Relaxed structures: amorphous Si54Mg46 oxynitride with 27% N

A learned potential made each cell by melting and quenching, and DFT then relaxed it at 0 K.

A cell of the glass, with its volume free (Mg20N16O42Si23), relaxed in r2SCAN+rVV10:
101
Lattice="10.4321 0 0 0 10.4321 0 0 0 10.4321" pbc="T T T"
Mg 1.782 1.043 0.094
O 1.286 4.876 0.071
N 9.411 6.256 0.273
Si 2.741 4.293 0.468
O 4.907 7.092 0.581
O 10.372 1.558 0.744
Si 8.713 7.727 0.687
O 2.692 2.716 0.832
O 5.394 10.154 0.985
Mg 0.838 7.126 1.097
N 6.638 4.975 1.174
O 8.301 10.293 1.228
Mg 10.043 4.624 1.364
Si 6.226 6.519 1.465
O 7.274 7.721 1.54
O 2.19 0.098 1.839
Si 9.277 0.966 1.843
Si 3.86 6.755 1.841
Mg 5.554 3.346 1.912
N 3.323 5.102 1.936
N 2.635 7.833 1.926
O 8.304 2.31 2.036
O 9.647 8.023 2.071
Mg 2.826 1.814 2.537
Si 5.312 0.178 2.568
O 4.765 1.719 2.611
O 0.803 5.768 2.664
Si 2.554 9.261 2.812
O 5.238 6.721 2.883
O 8.928 4.704 3.028
Mg 8.288 9.254 2.961
O 9.908 0.414 3.182
Si 2.158 5.139 3.22
Si 8.142 3.32 3.292
O 6.702 10.412 3.379
N 4.156 9.674 3.518
O 1.879 3.555 3.641
O 6.591 3.662 3.594
Mg 9.6 6.5 3.605
O 7.689 7.247 4.314
Mg 6.846 5.406 4.42
N 1.865 9.221 4.44
O 2.57 1.38 4.517
O 8.773 2.512 4.561
O 2.798 5.849 4.563
Mg 5.128 7.845 4.611
Mg 0.152 10.234 4.894
Si 3.223 10.216 4.931
Si 2.312 2.874 5.075
O 8.773 9.444 5.134
Mg 7.193 0.363 5.2
O 10.36 6.395 5.433
O 3.736 3.569 5.503
O 5.268 5.808 5.534
Si 7.817 8.207 5.684
Si 3.778 5.245 5.838
Mg 1.851 7.459 5.91
Si 8.143 3.017 6.006
N 8.052 4.715 6.047
N 6.344 9 5.979
O 6.848 2.03 6.141
O 3.848 8.212 6.153
N 4.076 0.302 6.325
O 1.294 3.135 6.3
O 0.868 0.638 6.608
Si 9.272 5.879 6.561
Mg 4.987 2.215 6.653
Si 4.907 9.288 6.849
O 9.26 2.456 7.023
N 8.293 7.284 7.022
Si 0.35 2.034 7.203
N 2.921 5.658 7.208
Mg 6.509 5.361 7.295
O 1.157 8.354 7.53
O 5.433 3.83 7.676
Mg 2.669 0.721 7.785
N 10.096 5.509 8.023
Mg 1.44 4.499 8.323
O 5.366 6.611 8.287
Mg 6.816 7.964 8.428
O 5.313 9.323 8.447
O 3.887 2.048 8.5
Mg 9.793 7.879 8.454
Si 3.867 6.104 8.568
N 0.743 2.278 8.825
O 7.489 5.191 9.041
Si 1.846 8.506 8.977
Si 4.798 3.27 9.071
O 8.521 1.156 9.285
O 3.065 7.417 9.27
O 2.589 9.945 9.326
Si 9.153 5.243 9.38
N 3.789 4.64 9.598
Si 9.668 2.152 9.717
O 8.26 8.393 9.687
O 0.64 8.314 10
N 6.042 2.8 10.186
N 8.98 3.687 10.191
Mg 4.347 9.033 10.162
Si 7.197 4.061 10.294
Mg 6.979 0.668 10.367

A cell of the glass, with its volume free (Mg20N16O44Si24), relaxed in r2SCAN+rVV10:
104
Lattice="10.7075 0 0 0 10.7075 0 0 0 10.7075" pbc="T T T"
O 5.219 0.557 0.221
Si 10.132 2.995 0.431
N 6.174 4.716 0.473
Si 4.086 7.751 0.517
O 2.096 1.298 0.714
Si 7.119 3.391 0.722
O 8.725 3.79 0.662
O 0.734 3.731 0.897
Si 0.669 0.539 0.987
Mg 1.204 8.263 1.047
Si 8.474 8.305 0.953
N 3.18 9.068 1.111
Mg 6.113 9.764 1.126
Mg 2.116 5.011 1.227
O 10.113 1.563 1.32
O 7.429 7.16 1.329
O 3.714 3.711 1.379
O 9.937 7.724 1.445
N 3.925 6.369 1.477
Si 4.896 4.918 1.577
O 8.05 9.731 1.604
O 6.827 2.583 2.142
N 0.489 10.014 2.08
O 1.161 6.497 2.178
Mg 3.052 2.257 2.534
Mg 9.057 0.36 2.623
Si 3.617 9.627 2.71
Si 10.369 6.837 2.78
N 5.259 9.455 2.981
O 3.176 0.407 3.14
N 5.646 4.883 3.197
O 9.259 5.788 3.209
Mg 7.214 6.484 3.295
Mg 2.81 6.717 3.299
Si 6.046 3.232 3.465
O 2.447 8.727 3.578
Si 0.892 9.411 3.611
O 2.52 4.562 3.666
O 4.621 2.527 3.848
O 0.019 7.99 3.918
O 7.535 0.136 3.988
O 1.388 2.23 4.071
N 9.513 1.865 4.315
Si 6.311 9.608 4.302
Mg 9.24 4.248 4.499
O 6.936 8.115 4.624
Si 1.626 3.741 4.716
Mg 4.226 0.882 4.793
N 7.088 2.931 4.82
Mg 4.189 4.758 4.801
Si 0.257 1.248 4.919
Si 8.006 1.46 4.94
N 0.5 10.308 4.931
O 3.431 6.647 5.093
O 0.327 4.474 5.261
N 5.637 10.39 5.681
N 7.968 5.347 5.772
O 2.565 3.404 6.061
Si 6.895 4.103 6.144
Mg 0.056 8.699 6.231
O 5.327 4.528 6.293
O 3.179 0.878 6.433
O 7.987 0.957 6.496
O 0.6 1.705 6.512
Mg 6.419 7.588 6.543
O 10.154 6.882 6.596
Si 3.244 7.154 6.6
Si 2.216 2.038 6.946
Si 6.679 0.082 6.998
Mg 0.663 5.344 7.082
Si 8.852 6.004 7.101
O 4.528 8.032 7.064
O 2.005 8.333 7.13
O 7.248 9.29 7.423
Mg 4.203 10.137 7.357
N 2.591 5.904 7.525
O 7.099 3.472 7.637
O 9.643 4.809 7.938
N 9.87 9.496 7.89
N 7.812 6.954 8.095
Mg 5.295 3.977 8.242
N 5.772 0.586 8.263
Si 8.399 8.545 8.316
Mg 0.157 1.216 8.454
O 1.957 2.16 8.519
Mg 8.565 3.452 8.817
Si 2.233 8.516 8.773
O 2.908 9.948 8.913
O 4.91 5.71 9.002
Si 3.31 5.821 9.015
O 4.527 2.63 9.429
Si 10.275 9.334 9.488
Si 5.67 1.482 9.649
O 10.029 2.498 9.594
O 3.15 7.431 9.695
O 0.877 8.307 9.723
O 2.467 4.898 9.991
N 8.79 8.711 10.023
Mg 6.492 6.482 10.117
O 7.069 2.297 10.16
Mg 2.728 2.976 10.197
O 0.236 10.692 10.152
Mg 3.401 0.004 10.618
O 5.502 8.204 10.624

A cell of the glass, with its volume free (Mg20N16O42Si23), relaxed in r2SCAN+rVV10:
101
Lattice="10.5992 0 0 0 10.5992 0 0 0 10.5992" pbc="T T T"
O 0.698 6.52 0.074
O 6.268 3.731 0.232
Si 5.251 5.113 0.189
N 8.447 5.485 0.701
O 7.63 8.272 0.707
O 5.716 0.902 0.783
N 0.677 1.257 0.787
Si 9.483 1.345 0.773
O 3.076 2.298 0.778
Si 1.491 2.821 0.827
N 8.691 2.776 0.754
N 3.659 9.798 0.793
N 0.124 9.018 1.137
Si 3.545 8.173 1.267
Mg 10.241 4.927 1.407
Si 0.757 7.527 1.402
Mg 6.827 2.251 1.566
O 4.669 5.306 1.685
O 2.246 7.602 2.049
Mg 8.764 9.028 1.995
Si 0.36 10.46 1.994
N 9.284 0.379 2.149
Mg 4.017 1.141 2.227
N 1.247 3.82 2.194
O 10.532 6.595 2.528
O 4.682 7.991 2.537
Mg 3.522 3.946 2.609
O 5.109 2.748 2.773
Mg 5.19 6.144 3.358
O 1.196 10.376 3.351
O 7.403 2.173 3.493
O 4.071 10.443 3.659
Mg 9.021 1.356 3.844
O 2.692 2.332 3.803
Si 1.264 3.151 3.787
O 6.634 4.64 3.822
Si 4.84 9.078 3.803
Si 6.168 3.057 3.945
N 8.976 8.315 3.865
O 6.452 9.353 3.86
Si 9.998 6.956 4.081
O 0.074 2.184 4.242
O 3.773 5.112 4.224
O 6.798 6.9 4.603
Si 7.513 8.393 4.64
N 9.228 5.514 4.716
Mg 0.205 9.488 4.845
Mg 2.707 0.588 4.877
Si 7.538 5.444 4.963
N 1.249 4.368 5.061
N 0.573 7.494 5.121
O 4.368 8.233 5.116
O 9.201 0.294 5.489
O 5.782 2.826 5.477
Si 2.836 4.941 5.53
Si 10.298 4.661 5.863
Mg 0.065 1.597 6.183
O 7.557 8.915 6.193
N 1.326 10.479 6.244
O 4.031 1.12 6.364
O 9.564 3.311 6.402
O 7.143 4.946 6.411
O 3.475 3.79 6.509
N 2.762 6.41 6.458
Si 4.571 2.622 6.567
Si 1.081 6.843 6.559
Si 3.977 7.616 6.589
Si 8.24 10.324 6.652
O 7.178 0.773 7.229
Mg 7.411 3.053 7.282
N 0.134 5.585 7.271
O 5.273 7.158 7.412
O 3.33 8.906 7.514
Si 1.738 9.49 7.482
Mg 5.258 0.403 7.756
O 0.955 8.016 7.755
O 9.242 9.851 7.908
O 5.412 2.651 7.965
Mg 7.041 5.863 8.118
O 10.457 1.718 8.193
Mg 10.165 3.678 8.471
Si 10.222 0.275 8.785
N 8.202 4.125 8.816
Mg 10.244 6.833 8.909
O 1.138 10.167 8.955
O 8.363 7.327 9.103
Mg 4.96 7.731 9.234
O 4.049 0.768 9.346
O 5.852 9.575 9.408
Mg 7.887 9.285 9.581
Mg 4.548 2.685 9.772
O 4.008 4.564 9.878
N 6.153 6.31 10.03
O 9.165 0.301 10.057
O 1.064 3.78 10.148
Mg 2.366 5.534 10.174
Mg 2.31 0.369 10.34
Si 7.987 4.052 10.45
O 3.568 7.261 10.513
Si 4.909 10.465 10.454
Si 7.683 6.797 10.596

A cell of the glass, with its volume free (Mg20N16O44Si24), relaxed in r2SCAN+rVV10:
104
Lattice="10.7167 0 0 0 10.7167 0 0 0 10.7167" pbc="T T T"
O 8.007 9.864 0.099
O 0.074 2.45 0.193
Mg 7.398 3.623 0.649
O 3.344 6.4 0.649
O 5.989 7.902 0.691
Si 8.988 5.915 1.043
O 9.937 7.243 1.048
Si 6.804 9.251 1.046
O 8.588 1.663 1.281
Si 2.002 5.646 1.301
O 5.87 10.573 1.271
O 4.139 1.849 1.361
Mg 4.161 3.822 1.462
N 9.234 4.305 1.508
Si 9.858 2.708 1.563
Mg 9.312 10.313 1.624
N 0.81 9.282 1.719
O 2.267 4.123 1.782
Mg 4.701 7.057 1.976
Si 4.768 0.661 2.221
O 6.153 3.525 2.207
Si 0.225 7.709 2.32
O 8.002 6.334 2.408
O 7.753 8.997 2.372
N 1.272 6.408 2.627
N 3.513 10.307 2.6
O 4.396 5.375 2.904
Si 1.859 9.918 2.946
N 10.623 2.539 3.06
Si 8.339 7.747 3.24
O 9.308 0.218 3.437
Mg 1.21 4.042 3.437
Mg 8.605 4.569 3.385
O 5.125 8.243 3.397
N 5.706 1.236 3.667
N 9.935 7.933 3.684
Si 6.077 2.977 3.75
O 2.442 8.581 3.88
Si 3.994 9.202 3.907
Si 10.555 1.115 3.965
N 1.197 0.155 4.209
Si 4.042 5.061 4.436
Mg 8.016 1.135 4.543
N 7.562 3.226 4.562
O 7.531 7.614 4.643
O 2.428 4.801 4.737
Mg 2.023 6.846 4.681
N 4.896 3.626 4.856
O 9.125 5.244 5.137
Si 5.505 0.348 5.189
N 4.171 10.121 5.305
O 6.996 10.25 5.272
O 9.823 1.265 5.545
O 4.217 6.292 5.461
Mg 9.748 7.032 5.609
Mg 0.223 9.493 5.689
Mg 2.54 0.573 5.826
Si 7.424 8.747 5.793
O 0.523 3.349 5.931
Si 8.079 4.23 5.878
N 0.888 7.612 6.174
Si 4.633 2.815 6.364
N 5.663 1.439 6.525
O 3.083 2.387 6.501
O 8.867 8.803 6.529
Mg 2.063 4.166 6.64
O 6.149 8.144 6.616
Si 10.212 2.416 6.676
Mg 5.494 6.069 6.838
O 7.215 5.131 6.938
O 8.801 3.232 6.973
O 1.198 10.595 7.032
O 4.864 3.931 7.593
Si 1.209 7.268 7.755
Si 5.985 0.717 8.102
N 1.879 5.614 8.101
N 10.64 1.832 8.242
Si 5.795 8.473 8.19
O 7.535 0.304 8.339
O 5.169 9.963 8.302
Si 0.784 0.351 8.516
O 10.478 6.87 8.62
O 4.95 7.094 8.587
Mg 8.084 4.544 8.706
Mg 8.688 9.386 8.742
O 2.048 8.129 8.905
O 7.181 8.168 8.932
O 10.182 4.323 9.014
Si 5.098 3.454 9.201
Si 0.549 5.522 9.173
O 10.485 10.001 9.249
N 5.492 1.796 9.317
Mg 3.22 6.584 9.406
Si 10.023 2.758 9.516
O 2.019 0.437 9.601
O 8.392 2.795 9.708
O 6.232 4.492 9.788
Mg 6.488 6.646 9.993
O 3.769 3.653 10.091
Mg 7.556 1.023 10.249
Mg 3.437 1.628 10.252
Mg 1.308 9.302 10.345
O 8.195 5.838 10.371
O 0.988 5.574 10.714

A cell of the glass, with its volume free (Mg20N16O44Si24), relaxed in r2SCAN+rVV10:
104
Lattice="10.6219 0 0 0 10.6219 0 0 0 10.6219" pbc="T T T"
Si 9.93 7.331 0.127
O 7.001 9.246 0.082
O 0.992 7.464 0.225
Mg 8.97 10.391 0.259
O 5.234 5.321 0.375
Si 4.103 9.893 0.607
O 0.15 0.046 0.912
Mg 5.582 1.869 0.933
N 1.373 2.525 0.94
Mg 1.542 9.399 0.92
O 2.898 0.371 0.994
O 3.452 8.502 1.046
Mg 3.928 4.152 1.053
O 10.363 4.626 1.093
O 2.316 5.187 1.344
Mg 8.55 3.716 1.405
O 5.366 10.526 1.477
Si 1.152 4.101 1.676
O 9.433 7.232 1.668
Si 6.779 9.616 1.662
Si 0.411 1.342 1.794
O 7.232 2.248 1.863
Mg 2.48 7.116 2.14
O 9.628 2.092 2.165
N 8.14 10.384 2.187
O 4.186 2.688 2.309
O 6.293 8.419 2.655
O 1.522 8.815 2.745
Si 8.207 1.322 2.768
O 6.111 3.993 3.045
O 8.3 5.231 2.972
Si 9.364 6.512 3.147
N 1.079 0.935 3.329
N 1.218 3.858 3.406
Si 4.936 3.057 3.679
Si 6.956 4.982 3.938
O 2.823 6.161 3.919
Si 1.696 9.963 3.857
N 0.128 6.394 4.063
O 8.339 7.525 4.08
Si 6.66 7.829 4.12
Si 1.269 2.36 4.232
N 5.892 6.298 4.205
O 8.33 1.523 4.372
Si 1.384 5.306 4.384
O 3.187 9.972 4.512
O 5.406 1.812 4.574
N 4.272 4.19 4.846
Si 4.273 5.908 4.843
O 2.679 2.101 5.017
O 0.568 9.659 5.016
Mg 9.782 8.292 5.241
O 7.383 4.216 5.297
Mg 9.861 0.663 5.418
O 0.196 2.444 5.505
N 6.16 8.617 5.523
Mg 4.048 8.714 5.75
Mg 4.143 0.836 5.798
Mg 6.973 2.064 5.752
Si 3.225 3.39 5.904
O 8.546 9.941 5.944
N 1.819 4.486 6.039
N 4.003 6.769 6.252
Si 7.025 9.716 6.455
N 9.734 4.76 6.645
Si 0.335 3.665 6.726
O 6.099 0.407 6.77
Si 8.084 4.492 6.822
Mg 1.184 9.334 6.862
Mg 5.934 6.881 7.05
O 3.924 2.547 7.08
O 10.241 8.188 7.11
O 3.133 10.068 7.073
O 0.176 0.328 7.288
O 7.628 5.999 7.279
N 7.517 3.038 7.564
Mg 2.89 5.662 7.552
Mg 9.854 6.445 7.712
O 7.338 9.142 7.998
Mg 9.311 9.708 8.009
N 0.46 3.028 8.274
O 1.184 6.254 8.446
O 4.514 4.85 8.456
Si 0.243 1.376 8.561
Mg 5.113 2.974 8.588
Si 2.912 10.233 8.695
O 1.898 8.852 8.883
O 5.829 7.081 9.014
Si 7.998 2.321 9.074
Mg 6.206 10.42 9.053
N 9.201 1.02 9.175
N 1.835 0.865 9.26
Si 1.884 7.302 9.434
Mg 7.529 7.774 9.47
O 6.505 1.702 9.624
Si 4.839 5.976 9.608
O 3.353 6.743 9.622
N 4.313 10.131 9.575
Mg 10.174 4.32 9.697
O 9.355 6.231 9.711
O 9.437 8.681 9.989
O 8.461 3.496 10.099
O 3.902 2.565 10.332
Si 2.543 1.684 10.611

A cell of the glass, with its volume free (Mg20N16O42Si23), relaxed in r2SCAN+rVV10:
101
Lattice="10.572 0 0 0 10.572 0 0 0 10.572" pbc="T T T"
Si 3.662 0.483 0.014
Mg 5.908 3.14 0.114
O 8.52 5.008 0.296
O 4.323 9.61 0.499
N 2.207 1.001 0.797
O 0.092 2.847 0.785
O 8.273 1.031 0.933
Mg 6.288 9.32 0.885
Mg 1.23 4.56 1.03
O 0.944 9.169 1.2
O 5.157 6.164 1.321
Mg 2.885 8.16 1.315
Mg 8.836 3.333 1.522
O 6.466 3.837 1.777
Mg 8.536 6.294 1.803
O 7.739 8.202 1.816
Si 1.623 10.445 1.996
O 9.836 4.918 2.423
Si 5.764 5.119 2.391
O 6.266 0.129 2.5
Si 7.747 0.812 2.529
N 2.959 9.713 2.767
N 1.92 4.413 3.001
O 0.831 0.736 3.109
O 7.013 5.936 3.147
O 2.957 7.041 3.103
Si 8.376 8.649 3.232
O 7.986 2.222 3.251
O 9.782 7.746 3.293
O 8.733 10.237 3.253
O 4.575 4.882 3.443
Si 0.329 4.618 3.577
Mg 4.536 0.186 3.703
Si 3.076 5.463 3.681
Mg 1.963 2.186 3.969
Si 2.879 8.548 3.984
O 10.45 3.195 4.238
O 0.362 5.834 4.65
N 3.815 1.834 4.678
Si 7.377 6.359 4.706
Si 0.098 7.441 4.686
N 7.667 8.094 4.709
Mg 0.236 10.421 4.732
N 1.394 8.484 4.824
O 4.277 8.817 4.758
Mg 7.472 3.171 4.971
O 8.319 5.159 5.241
O 2.951 5.657 5.289
O 6.012 6.282 5.594
O 0.767 1.446 5.811
Si 10.351 2.721 5.822
Mg 5.569 8.216 6.033
Si 4.274 2.584 6.074
N 5.719 3.533 6.166
N 9.901 7.531 6.223
N 9.38 10.166 6.249
Si 8.603 8.629 6.265
N 8.782 2.422 6.447
O 0.452 3.938 6.574
Mg 9.922 5.54 6.574
Si 5.822 5.093 6.784
Si 3.013 5.314 6.865
O 2.218 10.035 6.913
Si 8.517 0.837 7.021
O 3.161 3.663 7.035
Mg 1.296 8.206 6.964
O 6.911 0.568 7.095
N 7.315 8.482 7.345
O 4.127 1.522 7.412
O 4.476 5.833 7.398
Mg 0.703 0.517 7.603
N 4.862 9.409 7.592
Si 3.602 10.537 7.576
O 7.038 5.276 7.836
N 1.796 5.966 7.797
Si 6.476 9.822 8.032
Mg 8.056 3.62 8.148
Mg 0.961 3.944 8.42
O 9.633 4.827 8.506
O 9.033 0.749 8.661
Mg 7.304 7.028 8.718
O 0.907 1.874 8.924
O 1.181 8.247 8.938
Mg 3.784 3.064 8.971
O 3.103 10.511 9.148
Si 1.751 6.726 9.33
Mg 4.212 8.552 9.336
O 7.38 2.484 9.596
O 5.711 7.276 9.723
O 8.949 7.257 9.704
N 6.818 10.19 9.669
O 4.864 4.562 9.812
Si 7.846 0.932 9.86
Si 9.573 5.74 9.871
O 2.195 3.549 10.113
N 3.203 6.924 10.209
O 4.577 1.782 10.34
Si 4.713 6.105 10.3
N 0.578 6.072 10.426
Mg 10.467 8.329 10.399
Si 1.28 2.176 10.484
